Relaxed point defects in Sr3Al3TaSi2O14 (P321)

Each is one defect in a periodic cell, named by the atoms that it adds and removes. Nearby atoms may have rearranged, and its site needn't be the most stable one. Unless it was free, the lattice is the bulk crystal's, which may come from another functional.

One interstitial He atom (Al3HeO14Si2Sr3Ta), relaxed in r2SCAN with the lattice free:
24
Lattice="-0.0003 -0.0001 -5.0065 -4.1541 -7.1651 -0.0004 -4.1281 7.1501 0" pbc="T T T"
O -4.165 2.344 -3.983
O -1.395 0.782 -3.876
O -4.208 5.507 -3.865
O -6.902 0.686 -3.843
O -3.57 -3.818 -3.323
O -5.669 -2.217 -3.331
O -3.249 -1.227 -3.338
Si -4.166 -2.421 -2.685
Al -2.18 -0.053 -2.543
Al -7.218 1.805 -2.528
He -1.605 2.697 -2.535
Al -3.087 5.265 -2.535
Si -4.174 2.341 -2.385
O -3.262 1.127 -1.748
O -5.667 2.144 -1.733
O -3.6 3.745 -1.74
O -4.205 -5.607 -1.195
O -1.369 -0.886 -1.228
O -6.891 -0.808 -1.206
O -4.174 -2.428 -1.087
Sr -1.787 -3.075 -0.036
Sr -4.797 -0.046 -0.029
Sr -1.786 3.012 -0.032
Ta -4.151 7.107 -0.032
